Relaxed structures: F-43m GaN(111)B on P63/mmc WSe2(0001)

4 cells of GaN(111)B on 4 of WSe2(0001), with [10-1] along [11-20]; the film is strained by +3.8% and +3.8% in the plane and −1.4% along its normal. The learned potential PET-MAD placed the film on the substrate, for up to three pairs of terminations. DFT then relaxed up to 6 Å on each side of the interface, with the rest of the substrate held and the rest of the film rigid, and the same atoms of each slab alone.

The interface (36 Ga, 36 N, 32 Se and 16 W atoms), relaxed in r2SCAN+rVV10:
120
Lattice="6.5986 0 0 -3.2993 5.7146 0 0 0 61.44" pbc="T T F"
Se 1.656 0.946 6.704
Se 4.955 0.946 6.704
Se 0.006 3.803 6.704
Se 3.306 3.803 6.704
W 0.004 1.898 8.367
W 3.303 1.898 8.367
W -1.646 4.755 8.367
W 1.653 4.755 8.367
Se 1.653 0.945 10.028
Se 4.953 0.945 10.028
Se 0.004 3.803 10.028
Se 3.303 3.803 10.028
Se 0 1.905 13.344
Se 3.299 1.905 13.344
Se -1.65 4.762 13.344
Se 1.65 4.762 13.344
W 1.65 0.952 15.01
W 4.949 0.952 15.01
W 0 3.81 15.01
W 3.299 3.81 15.01
Se 0 1.905 16.676
Se 3.299 1.905 16.676
Se -1.65 4.762 16.676
Se 1.65 4.762 16.676
Se 1.65 0.952 19.885
Se 4.949 0.952 19.885
Se 0 3.81 19.885
Se 3.299 3.81 19.885
W 0 1.905 21.552
W 3.299 1.905 21.552
W -1.65 4.762 21.552
W 1.65 4.762 21.552
Se 1.65 0.952 23.218
Se 4.949 0.952 23.218
Se 0 3.81 23.218
Se 3.299 3.81 23.218
Se -1.646 2.863 26.464
Se 1.653 2.855 26.451
Se -3.288 5.708 26.465
Se -0.003 5.708 26.465
W 0.007 1.905 28.118
W 3.299 1.905 28.118
W -1.646 4.76 28.145
W 1.653 4.756 28.118
Se 3.319 0.007 29.784
Se 6.587 0.007 29.784
Se 4.953 2.837 29.784
Se 1.653 2.855 29.782
N 1.64 0.983 32.607
N 0.015 3.796 32.607
N 3.264 3.797 32.607
Ga 1.64 2.859 33.107
Ga -1.66 3.15 33.146
Ga -3.057 5.57 33.147
Ga -0.262 5.57 33.146
N 3.317 0.018 35.078
N 6.56 0.018 35.078
N 4.939 2.826 35.078
N 1.639 2.859 35.113
Ga 0.008 1.917 35.672
Ga 3.271 1.917 35.672
Ga 1.639 4.742 35.672
Ga -1.66 4.763 35.698
N -0.01 1.907 37.629
N 3.289 1.907 37.629
N -1.66 4.764 37.629
N 1.639 4.764 37.629
Ga 1.64 0.954 38.237
Ga 4.939 0.954 38.237
Ga -0.01 3.811 38.237
Ga 3.289 3.811 38.237
N 1.639 0.954 40.189
N 4.938 0.954 40.189
N -0.01 3.811 40.189
N 3.289 3.811 40.189
Ga 3.289 0.002 40.797
Ga 6.589 0.002 40.797
Ga 1.64 2.859 40.797
Ga 4.939 2.859 40.797
N 3.289 0.002 42.748
N 6.588 0.002 42.748
N 1.639 2.859 42.748
N 4.938 2.859 42.748
Ga -0.01 1.906 43.356
Ga 3.289 1.906 43.356
Ga -1.659 4.764 43.356
Ga 1.64 4.764 43.356
N -0.01 1.907 45.308
N 3.289 1.907 45.308
N -1.66 4.764 45.308
N 1.639 4.764 45.308
Ga 1.64 0.954 45.916
Ga 4.939 0.954 45.916
Ga -0.01 3.811 45.916
Ga 3.289 3.811 45.916
N 1.639 0.954 47.867
N 4.938 0.954 47.867
N -0.01 3.811 47.867
N 3.289 3.811 47.867
Ga 3.289 0.002 48.475
Ga 6.589 0.002 48.475
Ga 1.64 2.859 48.475
Ga 4.939 2.859 48.475
N 3.29 0.026 50.431
N 1.664 2.842 50.432
N 4.917 2.845 50.434
N 3.29 5.712 50.41
Ga -0.011 1.899 50.971
Ga -1.661 4.767 50.971
Ga 1.644 4.765 50.972
Ga 3.292 1.904 51.196
N -0.012 1.972 52.902
N -1.606 4.741 52.906
N 1.594 4.739 52.904
Ga -0.011 3.818 53.164
N 3.286 1.91 53.298
Ga 1.437 0.846 53.719
Ga 5.136 0.844 53.722
Ga 3.293 4.047 53.724
N 6.588 0.009 54.768

The strained slab of F-43m GaN(111)B alone (36 Ga and 36 N atoms), relaxed in r2SCAN+rVV10:
72
Lattice="6.5986 0 0 -3.2993 5.7146 0 0 0 35.84" pbc="T T F"
N 1.642 0.981 6.858
N 0.017 3.794 6.859
N 3.267 3.794 6.859
Ga 1.642 2.857 7.332
Ga -1.657 3.16 7.38
Ga -3.043 5.561 7.38
Ga -0.271 5.562 7.38
N 3.321 0.016 9.315
N 6.561 0.016 9.314
N 4.941 2.821 9.315
N 1.642 2.856 9.351
Ga 0.011 1.915 9.907
Ga 3.272 1.915 9.907
Ga 1.642 4.739 9.907
Ga -1.657 4.761 9.934
N -0.008 1.903 11.867
N 3.292 1.903 11.867
N -1.657 4.76 11.867
N 1.642 4.76 11.867
Ga 1.643 0.95 12.475
Ga 4.942 0.95 12.475
Ga -0.007 3.807 12.475
Ga 3.292 3.807 12.475
N 1.642 0.95 14.427
N 4.941 0.95 14.427
N -0.008 3.808 14.427
N 3.292 3.808 14.427
Ga 1.643 2.855 15.034
Ga 4.942 2.855 15.034
Ga -0.007 5.712 15.034
Ga 3.292 5.712 15.034
N 1.642 2.855 16.986
N 4.941 2.855 16.986
N -0.008 5.712 16.986
N 3.292 5.712 16.986
Ga -0.007 1.902 17.594
Ga 3.292 1.902 17.594
Ga -1.657 4.76 17.594
Ga 1.643 4.76 17.594
N -0.008 1.903 19.545
N 3.292 1.903 19.545
N -1.657 4.76 19.545
N 1.642 4.76 19.545
Ga 1.643 0.95 20.153
Ga 4.942 0.95 20.153
Ga -0.007 3.807 20.153
Ga 3.292 3.807 20.153
N 1.642 0.95 22.105
N 4.941 0.95 22.105
N -0.008 3.808 22.105
N 3.292 3.808 22.105
Ga 1.643 2.855 22.713
Ga 4.942 2.855 22.713
Ga -0.007 5.712 22.713
Ga 3.292 5.712 22.713
N 3.293 5.708 24.647
N 3.293 0.022 24.669
N 1.667 2.838 24.67
N 4.92 2.841 24.672
Ga -0.008 1.896 25.209
Ga -1.659 4.763 25.208
Ga 1.647 4.761 25.209
Ga 3.295 1.9 25.434
N -0.01 1.969 27.14
N -1.604 4.737 27.144
N 1.597 4.735 27.141
Ga -0.009 3.814 27.402
N 3.289 1.906 27.536
Ga 1.44 0.842 27.956
Ga 5.139 0.84 27.96
Ga 3.295 4.043 27.962
N 6.591 0.006 29.006

The interface (36 Ga, 36 N, 32 Se and 16 W atoms), relaxed in r2SCAN+rVV10:
120
Lattice="6.5986 0 0 -3.2993 5.7146 0 0 0 60.48" pbc="T T F"
Se 1.656 0.946 6.777
Se 4.955 0.946 6.777
Se 0.006 3.803 6.777
Se 3.306 3.803 6.777
W 0.004 1.898 8.44
W 3.303 1.898 8.44
W -1.646 4.755 8.44
W 1.653 4.755 8.44
Se 1.653 0.945 10.101
Se 4.953 0.945 10.101
Se 0.004 3.803 10.101
Se 3.303 3.803 10.101
Se 0 1.905 13.417
Se 3.299 1.905 13.417
Se -1.65 4.762 13.417
Se 1.65 4.762 13.417
W 1.65 0.952 15.083
W 4.949 0.952 15.083
W 0 3.81 15.083
W 3.299 3.81 15.083
Se 0 1.905 16.749
Se 3.299 1.905 16.749
Se -1.65 4.762 16.749
Se 1.65 4.762 16.749
Se 1.65 0.952 19.958
Se 4.949 0.952 19.958
Se 0 3.81 19.958
Se 3.299 3.81 19.958
W 0 1.905 21.625
W 3.299 1.905 21.625
W -1.65 4.762 21.625
W 1.65 4.762 21.625
Se 1.65 0.952 23.291
Se 4.949 0.952 23.291
Se 0 3.81 23.291
Se 3.299 3.81 23.291
Se -1.639 2.854 26.528
Se 1.656 2.854 26.528
Se -3.291 5.71 26.518
Se 0.008 5.707 26.528
W 0.009 1.887 28.192
W 3.307 1.9 28.18
W -1.653 4.764 28.192
W 1.669 4.764 28.192
Se -1.631 2.858 29.85
Se 1.648 2.858 29.851
Se -3.291 5.71 29.874
Se 0.009 5.698 29.851
Ga 3.314 1.902 32.041
N 1.79 1.021 32.973
N 4.838 1.021 32.973
N 3.314 3.662 32.973
N 0.015 3.806 33.054
Ga -3.284 5.711 33.347
Ga -1.527 2.916 33.683
Ga 1.556 2.916 33.683
Ga 0.015 5.586 33.683
N -3.284 5.711 35.403
N -1.636 2.853 35.611
N 1.666 2.853 35.611
N 0.015 5.712 35.611
Ga 0.015 1.885 36.153
Ga 3.314 1.901 36.165
Ga -1.648 4.766 36.153
Ga 1.679 4.766 36.153
N 0.015 1.901 38.105
N 3.315 1.901 38.105
N -1.635 4.758 38.105
N 1.665 4.758 38.105
Ga 1.665 0.949 38.713
Ga 4.965 0.949 38.713
Ga 0.016 3.806 38.713
Ga 3.315 3.806 38.713
N 1.665 0.949 40.664
N 4.964 0.949 40.664
N 0.015 3.806 40.664
N 3.314 3.806 40.664
Ga -1.634 2.853 41.272
Ga 1.665 2.853 41.272
Ga -3.284 5.711 41.272
Ga 0.016 5.711 41.272
N -1.635 2.853 43.223
N 1.665 2.853 43.223
N -3.284 5.711 43.223
N 0.015 5.711 43.223
Ga 0.016 1.901 43.831
Ga 3.315 1.901 43.831
Ga -1.634 4.758 43.831
Ga 1.665 4.758 43.831
N 0.015 1.901 45.783
N 3.315 1.901 45.783
N -1.635 4.758 45.783
N 1.665 4.758 45.783
Ga 1.665 0.949 46.391
Ga 4.965 0.949 46.391
Ga 0.016 3.806 46.391
Ga 3.315 3.806 46.391
N 1.665 0.949 48.342
N 4.964 0.949 48.342
N 0.015 3.806 48.342
N 3.314 3.806 48.342
Ga -1.634 2.853 48.95
Ga 1.665 2.853 48.95
Ga -3.284 5.711 48.95
Ga 0.016 5.711 48.95
N -1.632 2.85 50.907
N 1.664 2.851 50.907
N -3.283 5.712 50.907
N 0.016 5.71 50.87
Ga 0.017 1.9 51.441
Ga 3.315 1.915 51.534
Ga 1.678 4.75 51.533
Ga -1.645 4.75 51.535
N 3.316 1.847 53.471
N 0.017 1.9 53.507
N -1.592 4.782 53.473
N 1.617 4.786 53.47
Ga 1.728 0.911 53.745
Ga 4.906 0.915 53.743
Ga 0.014 3.874 53.746

The strained slab of F-43m GaN(111)B alone (36 Ga and 36 N atoms), relaxed in r2SCAN+rVV10:
72
Lattice="6.5986 0 0 -3.2993 5.7146 0 0 0 35.84" pbc="T T F"
Ga 3.315 1.901 7.074
N 1.79 1.02 7.971
N 4.84 1.02 7.972
N 3.315 3.663 7.971
N 0.016 3.806 8.09
Ga -3.283 5.711 8.335
Ga -1.519 2.92 8.691
Ga 1.551 2.919 8.692
Ga 0.016 5.579 8.692
N -3.283 5.709 10.4
N 3.316 0.001 10.621
N -1.639 2.849 10.619
N 1.671 2.849 10.621
Ga 0.016 1.883 11.159
Ga 3.316 1.9 11.176
Ga -1.647 4.764 11.159
Ga 1.68 4.765 11.159
N 0.017 1.897 13.112
N 3.317 1.897 13.112
N -1.632 4.755 13.112
N 1.667 4.755 13.112
Ga 1.668 0.945 13.72
Ga 4.967 0.945 13.72
Ga 0.018 3.802 13.72
Ga 3.317 3.802 13.72
N 1.667 0.945 15.672
N 4.966 0.945 15.672
N 0.017 3.802 15.672
N 3.317 3.802 15.672
Ga -1.632 2.85 16.28
Ga 1.668 2.85 16.28
Ga -3.281 5.707 16.28
Ga 0.018 5.707 16.28
N -1.632 2.85 18.231
N 1.667 2.85 18.231
N -3.282 5.707 18.231
N 0.017 5.707 18.231
Ga 0.018 1.897 18.839
Ga 3.317 1.897 18.839
Ga -1.632 4.755 18.839
Ga 1.668 4.755 18.839
N 0.017 1.897 20.79
N 3.317 1.897 20.79
N -1.632 4.755 20.79
N 1.667 4.755 20.79
Ga 1.668 0.945 21.398
Ga 4.967 0.945 21.398
Ga 0.018 3.802 21.398
Ga 3.317 3.802 21.398
N 1.667 0.945 23.35
N 4.966 0.945 23.35
N 0.017 3.802 23.35
N 3.317 3.802 23.35
Ga -1.632 2.85 23.958
Ga 1.668 2.85 23.958
Ga -3.281 5.707 23.958
Ga 0.018 5.707 23.958
N -1.63 2.846 25.915
N 1.666 2.847 25.914
N -3.281 5.708 25.915
N 0.018 5.706 25.877
Ga 0.019 1.897 26.448
Ga 3.317 1.911 26.542
Ga -1.642 4.747 26.543
Ga 1.68 4.746 26.541
N 3.318 1.844 28.479
N 0.019 1.896 28.515
N -1.59 4.778 28.48
N 1.619 4.782 28.477
Ga 1.73 0.907 28.753
Ga 4.908 0.911 28.75
Ga 0.016 3.87 28.753
